Relaxed structures: amorphous Si63P21Zn9Y7 oxide

A learned potential made each cell by melting and quenching, and DFT then relaxed it at 0 K.

A cell of the glass, with its volume free (O67P7Si21Y3Zn3), relaxed in r2SCAN+rVV10:
101
Lattice="11.2645 0 0 0 11.2645 0 0 0 11.2645" pbc="T T T"
O 10.966 9.512 0.041
O 2.847 3.375 0.131
O 0.273 5.476 0.353
O 9.2 7.725 0.809
O 6.908 0.401 0.925
O 6.566 7.959 0.939
Si 1.006 9 0.879
O 2.485 9.867 1.099
Si 6.365 4.654 1.418
O 7.696 5.591 1.55
Si 7.823 7.201 1.491
Zn 4.9 7.325 1.527
O 4.969 5.428 1.73
P 0.654 6.018 1.716
O 0.924 7.537 1.664
O 4.792 10.687 1.745
O 9.479 11.143 1.755
P 3.556 9.891 2.203
O 6.214 3.359 2.343
O 1.849 5.327 2.303
Si 6.27 11.254 2.329
O 0.376 9.797 2.355
Y 3.484 3.919 2.473
O 10.688 5.867 2.683
O 3.924 8.53 2.691
P 10.368 10.528 2.722
O 7.09 9.907 2.931
O 8.006 7.609 3.142
O 2.955 10.751 3.34
O 6.226 1.025 3.498
O 9.066 3.858 3.651
P 8.03 9.018 3.701
O 9.515 9.489 3.652
O 10.872 0.265 3.824
O 2.935 2.338 3.859
Si 10.215 4.909 3.931
Y 7.237 2.885 4.149
O 0.318 4.132 4.427
O 6.398 5.296 4.404
O 3.941 4.773 4.558
O 8.739 1.111 4.947
Si 3.183 10.546 4.928
O 4.674 7.137 5.042
P 5.087 5.589 5.062
P 10.137 0.688 5.178
O 9.82 5.854 5.234
O 2.702 9.032 5.244
O 7.643 9.001 5.169
Si 2.855 2.068 5.409
O 4.698 10.814 5.442
O 2.26 0.447 5.627
O 11.101 1.779 5.612
Si 0.351 3.301 5.802
Si 3.547 7.848 6.011
O 10.378 10.798 6.145
O 4.28 2.005 6.215
O 1.865 3.031 6.283
O 2.536 6.688 6.504
O 7.881 4.721 6.636
Si 9.468 5.11 6.645
O 5.317 5.387 6.629
Si 5.012 0.628 6.662
O 10.496 3.875 6.811
Si 7.971 8.654 6.752
O 6.568 0.953 6.915
O 9.543 8.348 6.926
Zn 0.779 10.572 6.888
O 7.125 7.317 7.09
O 4.252 8.654 7.234
Si 6.769 5.743 7.315
O 7.605 9.959 7.593
Si 1.808 6.479 7.947
O 0.54 7.498 7.921
O 9.663 5.989 7.978
O 2.041 10.008 8.016
O 4.417 11.194 8.007
Si 7.524 0.259 8.051
Si 10.218 7.493 8.132
O 8.927 1.092 8.153
Si 3.606 9.806 8.22
O 1.464 5.022 8.45
O 6.674 5.411 8.876
O 5.523 2.995 9.039
O 2.919 7.09 8.983
O 8.221 3.356 9.318
Si 9.294 2.122 9.422
O 6.882 0.281 9.542
O 10.801 2.623 9.494
O 9.725 8.055 9.529
Si 6.733 3.927 9.573
O 3.841 9.238 9.755
Y 1.008 3.955 10.235
P 3.06 7.964 10.238
Zn 4.25 3.144 10.309
O 1.65 8.356 10.661
O 8.937 1.287 10.77
O 8.406 9.91 10.771
Si 7.812 0.136 10.896
Si 9.563 8.825 10.932
O 6.354 4.136 11.135
O 3.785 7.194 11.256

A cell of the glass, with its volume free (O68P8Si21Y2Zn3), relaxed in r2SCAN+rVV10:
102
Lattice="11.5216 0 0 0 11.5216 0 0 0 11.5216" pbc="T T T"
O 5.501 9.723 0.064
O 2.151 11.047 0.095
O 6.854 5.601 0.381
P 0.531 7.491 0.726
O 4.319 7.641 0.737
O 1.804 8.485 0.79
Zn 2.027 4.966 1.191
O 10.886 8.403 1.198
O 6.436 2.221 1.26
P 4.884 8.926 1.262
Si 2.136 10.016 1.316
O 9.963 10.902 1.339
O 0.82 6.372 1.697
O 3.68 9.836 1.827
O 2.192 3.315 1.91
Si 10.838 9.802 2.114
O 0.87 10.303 2.267
O 5.842 8.807 2.396
O 8.662 2.628 2.535
Si 7.04 2.544 2.749
O 11.277 3.043 2.893
Si 1.356 2.975 3.216
O 6.432 3.774 3.495
O 10.207 9.409 3.525
O 6.802 1.131 3.596
Si 9.893 2.585 3.571
O 1.782 1.516 3.809
O 4.606 11.375 3.985
O 10.099 1.052 4.111
Zn 5.684 5.326 4.065
O 3.813 5.502 4.155
Y 5.039 9.16 4.403
O 1.65 3.983 4.468
O 2.852 8.648 4.477
P 5.907 0.35 4.587
O 9.533 3.572 4.839
O 6.185 7.087 4.827
O 1.601 10.742 4.82
Si 3.004 4.568 5.127
Si 10.45 9.212 5.111
O 6.632 10.652 5.114
Si 1.709 0.787 5.237
O 0.461 8.64 5.31
P 1.872 9.325 5.391
Si 10.33 0.668 5.688
O 5.596 1.381 5.722
O 9.466 8.109 5.739
O 3.907 3.404 5.832
O 10.201 10.6 5.876
O 0.341 1.125 6.035
O 2.964 1.026 6.228
Si 9.467 3.186 6.407
O 2.344 5.379 6.442
P 5.889 7.076 6.365
O 9.225 1.584 6.454
Si 4.263 1.973 6.458
O 4.922 8.291 6.512
O 2.29 9.464 6.822
O 5.435 5.784 6.895
O 10.93 3.53 7.072
O 7.193 7.606 7.057
Si 8.79 7.792 7.165
O 8.393 4.018 7.302
O 9.392 6.415 7.746
P 2.358 5.443 7.947
Zn 3.624 8.675 7.934
O 4.677 1.975 8.02
O 9.049 8.991 8.213
O 2.632 6.842 8.408
O 10.448 0.708 8.502
O 3.367 4.445 8.543
O 0.988 5.002 8.516
Si 8.822 5.088 8.459
Si 11.344 3.863 8.583
O 6.799 10.248 9.248
O 1.299 0.322 9.299
O 10.051 4.464 9.335
O 0.407 2.586 9.424
O 7.604 5.481 9.445
P 11.476 1.067 9.466
O 4.853 8.233 9.481
Si 8.271 9.509 9.521
O 3.867 0.067 9.645
Si 4.601 1.495 9.56
O 2.456 9.396 9.588
Si 2.444 10.922 10.015
Si 3.87 4.2 10.11
O 5.447 4.561 10.064
Si 6.046 9.061 10.141
O 6.036 1.385 10.28
O 3.717 2.62 10.366
O 7.507 8.31 10.385
O 9.326 10.331 10.405
Y 2.945 7.456 10.539
O 7.567 3.43 10.731
P 6.87 4.839 10.669
O 0.558 7.091 10.813
O 11.004 0.818 10.948
O 3.022 5.2 11.039
Si 7.095 1.977 11.338
Si 9.628 0.022 11.411
O 8.395 1.036 11.444

A cell of the glass, with its volume free (O65P6Si22Y2Zn3), relaxed in r2SCAN+rVV10:
98
Lattice="11.1403 0 0 0 11.1403 0 0 0 11.1403" pbc="T T T"
O 10.108 0.695 0.056
Si 8.689 8.933 0.087
O 7.665 1.699 0.288
O 8.033 10.307 0.638
Si 8.701 0.641 0.862
Si 6.356 2.46 0.927
O 0.828 4.585 0.935
O 3.104 8.437 1.137
Si 4.693 8.768 1.139
Si 8.372 4.63 1.318
O 8.894 7.975 1.352
O 0.526 10.183 1.404
O 9.687 3.621 1.56
O 7.044 3.799 1.552
O 4.997 10.165 1.872
P 11.11 3.962 2.029
O 5.473 7.608 1.984
O 5.825 1.483 2.132
O 0.833 7.299 2.311
O 2.255 0.63 2.409
O 9.072 0.822 2.438
O 8.38 5.703 2.497
Si 2.306 7.97 2.489
O 0.599 2.718 2.558
P 1.278 10.681 2.663
Si 8.622 7.254 2.76
Si 5.504 0.134 2.934
O 10.964 5.026 3.123
Zn 2.304 2.42 3.234
O 1.947 9.43 3.261
O 3.119 6.989 3.393
P 5.831 7.403 3.503
O 7.33 7.862 3.5
Si 0.107 6.579 3.575
O 6.849 10.666 3.695
O 0.173 11.094 3.671
Si 9.83 0.638 3.832
O 5.72 5.946 3.806
O 9.869 7.393 3.768
O 4.514 0.349 4.189
O 3.689 2.88 4.376
O 5.107 8.323 4.45
O 9.973 2.022 4.616
O 9.036 10.646 4.736
O 6.35 2.726 4.896
O 0.818 6.407 5.005
P 7.528 10.442 5.079
Si 3.911 1.487 5.177
Zn 3.303 7.185 5.252
O 0.743 3.729 5.478
Y 5.308 4.625 5.454
O 2.417 0.989 5.568
O 3 5.261 5.78
O 7.255 9.18 5.788
Si 10.662 2.729 5.923
Si 1.407 5.162 5.944
O 7.154 0.444 6.036
Si 6.421 1.882 6.22
O 7.282 4.932 6.278
O 3.295 8.604 6.483
Zn 5.468 8.57 6.525
O 4.798 1.618 6.578
O 9.53 3.51 6.711
O 0.151 1.508 6.786
O 5.211 6.615 6.825
Si 1.512 0.65 6.871
O 1.234 10.212 6.948
Si 8.043 3.953 7.24
O 0.86 5.431 7.434
O 7.141 2.57 7.484
Si 2.187 9.01 7.581
O 1.053 7.966 8.084
O 2.371 1.071 8.197
O 4.857 4.595 8.183
P 4.741 6.121 8.224
O 5.997 9.063 8.399
Si 0.583 6.529 8.604
O 8.288 4.504 8.736
O 3.504 6.735 8.714
O 2.997 9.682 8.82
O 10.109 6.455 8.97
O 5.953 6.687 9.273
Y 4.041 2.694 9.373
Si 2.646 11.125 9.455
Si 9.446 5.113 9.637
P 6.192 8.201 9.587
O 10.68 4.063 9.887
O 1.272 6.013 9.982
O 2.208 3.478 10.07
O 7.653 8.252 10.148
O 1.166 10.905 10.113
O 3.774 0.69 10.279
Si 1.042 4.467 10.412
O 10.149 9.291 10.596
O 5.291 8.659 10.771
O 5.292 2.915 11.012
Si 11.088 10.558 11.034
O 8.698 5.38 11.071

A cell of the glass, with its volume free (O67P7Si21Y3Zn3), relaxed in r2SCAN+rVV10:
101
Lattice="11.373 0 0 0 11.373 0 0 0 11.373" pbc="T T T"
O 3.09 0.38 0.129
P 3.326 1.93 0.108
P 5.719 8.675 0.101
Si 1.975 10.558 0.108
O 1.243 5.184 0.441
Si 9.558 4.144 0.474
O 1.967 2.515 0.595
O 0.55 11.076 0.571
O 10.879 3.212 0.784
O 6.815 7.811 0.82
O 4.398 4.986 0.86
O 2.424 9.24 0.911
Si 1.042 3.729 1.115
O 5.195 9.657 1.103
O 4.288 2.134 1.325
O 10.638 8.117 1.395
Y 10.021 0.155 1.501
Si 5.901 1.882 1.45
O 8.799 4.388 1.923
O 6.614 3.229 2.12
O 3.707 7.184 2.104
Si 4.553 5.774 2.24
O 8.912 9.772 2.233
O 8.779 1.93 2.261
Si 2.891 8.554 2.292
O 6.215 0.699 2.431
Si 6.955 7.43 2.428
P 9.579 8.427 2.412
O 8.59 7.235 2.514
P 8.075 3.204 2.638
O 6.133 6.066 2.587
O 1.304 3.866 2.689
O 1.544 8.284 3.203
O 3.597 9.584 3.307
Y 5.564 10.335 3.406
O 6.563 8.525 3.494
O 10.785 0.265 3.599
O 4.05 4.994 3.587
O 0.16 6.1 3.578
O 10.299 8.439 3.804
Si 0.783 4.668 3.982
Si 0.326 7.633 3.997
O 8.026 3.549 4.112
O 10.941 3.825 4.602
O 1.502 10.887 4.818
P 0.153 0.145 4.896
Si 3.456 5.55 4.992
O 1.96 4.863 5.071
O 3.47 7.117 5.113
Y 2.813 9.107 5.359
O 0.262 1.537 5.618
O 0.697 7.929 5.561
O 4.619 10.454 5.745
Si 7.937 3.542 5.773
Si 10.835 2.93 5.932
O 10.675 10.698 5.965
O 6.718 2.54 6.153
O 9.277 2.714 6.238
O 4.254 4.921 6.309
O 7.682 4.954 6.381
O 9.915 6.745 6.625
Si 11.296 7.4 6.948
O 0.19 3.657 7.153
Zn 8.192 6.461 7.318
Si 5.04 10.67 7.282
O 0.987 6.292 7.496
Si 11.169 10.385 7.494
O 5.891 0.617 7.603
Si 6.093 2.198 7.593
O 4.664 2.986 7.716
P 4.056 4.402 7.748
O 2.676 8.801 7.7
O 1.361 10.894 7.662
O 11.128 8.804 7.81
O 5.806 9.359 7.805
O 2.551 4.213 7.989
Si 1.002 4.758 7.985
O 3.736 10.955 8.315
P 2.469 10.087 8.425
O 8.14 10.158 8.599
O 10.402 11.284 8.567
O 7.527 7.522 8.677
O 7.042 2.612 8.837
O 4.669 5.291 8.781
Si 7.007 9.001 8.833
O 0.406 4.719 9.471
Si 9.166 10.934 9.562
O 2.003 10.019 9.887
O 8.668 0.968 10.202
O 3.778 2.464 10.206
O 0.429 7.296 10.244
Si 7.637 2.214 10.281
O 6.512 9.423 10.358
Zn 4.554 5.85 10.603
Si 0.216 5.797 10.681
O 4.739 7.759 10.771
O 8.509 3.451 10.85
Zn 10.75 8.636 10.905
O 9.631 10.121 10.866
O 6.486 1.788 11.316
O 10.064 5.545 11.261

A cell of the glass, with its volume free (O68P8Si21Y2Zn3), relaxed in r2SCAN+rVV10:
102
Lattice="11.2672 0 0 0 11.2672 0 0 0 11.2672" pbc="T T T"
Si 10.129 0.405 0.094
O 10.334 3.568 0.227
P 7.313 7.06 0.209
Si 2.409 9.889 0.178
P 0.39 2.85 0.316
O 3.362 11.246 0.321
O 3.211 8.514 0.544
O 6.624 8.472 0.474
Si 11.008 9.037 0.6
O 1.08 9.912 1.101
O 6.404 3.72 1.424
O 8.065 6.767 1.582
O 9.839 0.42 1.667
O 0.959 2.672 1.715
O 9.889 8.769 1.77
O 6.085 10.791 1.811
Si 6.221 9.177 1.93
O 4.024 6.225 1.956
Si 3.541 7.826 1.958
O 10.682 5.618 2.097
O 4.817 8.651 2.511
Si 8.755 7.953 2.567
P 5.982 3.349 2.789
O 5.474 1.902 2.924
O 7.465 8.868 2.912
O 2.271 7.815 2.967
Si 6.312 0.491 3.097
Si 9.379 0.567 3.208
O 7.818 0.991 3.153
O 4.656 4.109 3.192
Zn 0.275 2.759 3.405
P 4.433 5.677 3.4
Si 10.378 5.908 3.61
O 7.087 3.609 3.814
O 9.368 7.192 3.838
O 10.183 1.665 4.009
O 5.596 6.328 3.972
O 9.426 10.413 4.029
O 3.086 5.666 4.178
O 9.575 4.632 4.306
Si 1.963 6.888 4.284
O 0.511 6.23 4.389
O 5.865 11.048 4.459
Si 8.195 4.082 4.941
O 1.209 3.307 4.992
O 3.509 0.705 5.22
O 2.229 7.789 5.569
Si 9.219 10.117 5.597
Si 4.703 10.993 5.601
O 7.413 5.175 5.811
O 4.322 9.411 5.773
O 8.513 2.825 5.911
O 7.881 9.269 6.002
Zn 3.403 2.224 6.216
O 10.521 9.332 6.154
O 9.025 0.26 6.398
P 0.688 3.208 6.399
Si 3.032 8.803 6.515
O 11.044 1.964 6.584
Si 9.427 1.766 6.684
O 4.816 3.272 6.844
O 11.091 4.395 6.806
O 4.119 5.731 6.972
O 10.435 6.838 6.985
O 5.32 0.201 7.052
O 2.069 10.055 7.076
O 1.9 3.018 7.311
Si 7.404 5.605 7.362
O 7.092 7.169 7.47
Si 10.466 8.378 7.47
Si 7.639 8.671 7.508
P 4.679 4.568 7.65
Si 10.389 5.473 7.863
O 8.798 5.106 8.007
O 3.103 8.172 8.048
O 6.205 4.824 8.196
O 9.081 8.739 8.24
O 9.222 2.026 8.318
O 6.6 9.565 8.362
Si 5.966 11.026 8.443
O 0.401 8.594 8.488
Si 1.88 9.2 8.482
O 7.105 0.887 8.765
O 4.072 4.192 9.064
Zn 2.408 3.124 9.21
O 11.106 5.442 9.244
O 3.015 1.278 9.396
P 8.173 1.773 9.418
O 4.959 11.039 9.722
O 7.586 3.035 9.931
O 2.09 9.909 9.882
P 4.014 0.832 10.424
O 8.808 0.957 10.542
O 8.418 7.055 10.465
Y 5.757 3.994 10.573
O 1.461 3.511 10.745
O 10.316 10.158 10.87
O 0.125 1.37 10.998
O 4.838 1.955 10.998
Y 10.32 5.848 11.216
O 6.232 6.059 11.2
O 0.178 7.674 11.227

A cell of the glass, with its volume free (O69P7Si22Y3Zn3), relaxed in r2SCAN+rVV10:
104
Lattice="11.4 0 0 0 11.4 0 0 0 11.4" pbc="T T T"
Si 10.171 9.852 0.033
Si 10.565 1.26 0.109
O 5.292 2.923 0.325
O 8.847 8.952 0.366
O 7.845 6.56 0.676
O 9.29 4.586 0.788
O 5.021 7.542 0.792
O 2.948 10.534 1.107
O 2.546 1.609 1.322
O 11.03 9.831 1.412
O 4.81 0.644 1.639
O 10.329 1.611 1.642
P 8.458 5.561 1.682
Si 5.384 2.196 1.796
P 3.296 0.393 1.968
O 6.949 2.142 2.209
O 1.022 7.24 2.173
Si 4.6 7.319 2.33
O 7.39 4.902 2.46
O 9.502 6.289 2.531
O 3.307 8.332 2.576
O 4.485 2.984 2.835
O 4.335 5.834 2.768
Si 11.061 9.767 3.019
P 1.872 8.017 3.077
Si 10.525 1.436 3.244
Zn 5.585 4.579 3.273
O 5.747 7.92 3.345
O 2.97 0.359 3.394
O 1.232 9.421 3.442
O 10.63 11.209 3.611
O 0.418 2.213 3.664
O 10.162 8.569 3.675
Si 7.457 2.027 3.754
O 9.056 1.96 3.853
Si 9.951 6.987 3.965
O 6.648 0.722 4.289
Y 2.499 2.577 4.299
O 2.134 7.352 4.472
O 6.713 3.286 4.595
O 2.055 4.636 4.573
O 11.204 6.206 4.575
Si 5.924 8.407 4.847
O 6.999 9.6 4.797
Si 1.371 5.981 4.994
O 8.72 6.749 4.988
Si 6.961 11.065 5.449
O 4.505 8.995 5.484
O 4.463 2.511 5.566
O 3.113 11.04 5.866
O 8.394 0.045 6.009
P 5.787 3.081 5.977
O 6.425 7.351 5.974
O 1.303 1.884 6.094
Zn 1.216 0.004 6.428
Si 8.017 7.2 6.386
P 4.223 10.226 6.389
O 5.681 4.506 6.491
O 5.622 10.941 6.529
O 1.424 6.196 6.632
O 6.663 2.174 6.821
O 11.27 4.133 6.844
O 10.8 10.674 6.895
O 10.21 1.798 7.019
Si 9.556 0.31 7.129
Si 0.235 2.565 7.084
O 8.75 8.431 7.064
Si 0.433 5.432 7.632
O 7.965 6.01 7.558
O 3.828 9.659 7.824
O 1.462 8.643 7.879
O 10.54 6.393 7.963
Y 10.598 8.836 8.136
Y 4.845 5.484 8.281
O 1.801 11.122 8.273
Zn 7.181 1.165 8.379
O 3.321 4.064 8.389
O 8.735 0.163 8.504
O 0.994 2.54 8.531
P 2.296 9.731 8.471
Si 9.112 6.004 8.695
Si 1.974 3.696 9.142
O 1.045 5.059 9.082
O 9.122 4.61 9.48
O 4.485 7.225 9.543
O 5.912 1.806 9.609
O 5.942 4.371 9.792
O 9.063 7.197 9.787
O 2.498 9.498 9.995
O 10.911 9.321 10.14
O 6.764 8.144 10.319
P 6.151 3.033 10.438
O 3.269 0.608 10.453
O 2.257 3.137 10.647
O 10.169 2.584 10.659
Si 5.181 8.1 10.674
Si 9.072 3.713 10.813
O 4.852 9.727 10.784
O 7.63 2.99 10.949
Si 3.449 10.465 10.919
Si 8.137 7.763 10.998
O 0.697 0.944 11.075
Si 2.152 1.613 11.113
O 9.663 11.377 11.186
